Relaxed structures from a DFT study of gaseous GeClBr; name: bromochlorogermylene

They can include metastable forms and fragments. An ion may have rearranged or come apart. Learned potentials proposed many of the starting structures.

The neutral form of GeClBr (1 Br, 1 Cl and 1 Ge atoms, singlet), relaxed in ωB97X-D3(BJ):
3
pbc="F F F"
Ge -0.88 0.37 0.16
Cl 0.385 0.642 -1.583
Br 0.495 -1.012 1.423

The cation of GeClBr (1 Br, 1 Cl and 1 Ge atoms, charge +1, doublet), relaxed in ωB97X-D3(BJ):
3
pbc="F F F"
Ge -0.644 0.226 0.208
Cl 0.005 0.876 -1.645
Br 0.639 -1.102 1.437

The anion of GeClBr (1 Br, 1 Cl and 1 Ge atoms, charge -1, doublet), relaxed in ωB97X-D3(BJ):
3
pbc="F F F"
Ge -0.957 0.389 0.173
Cl 0.407 0.676 -1.665
Br 0.55 -1.066 1.491
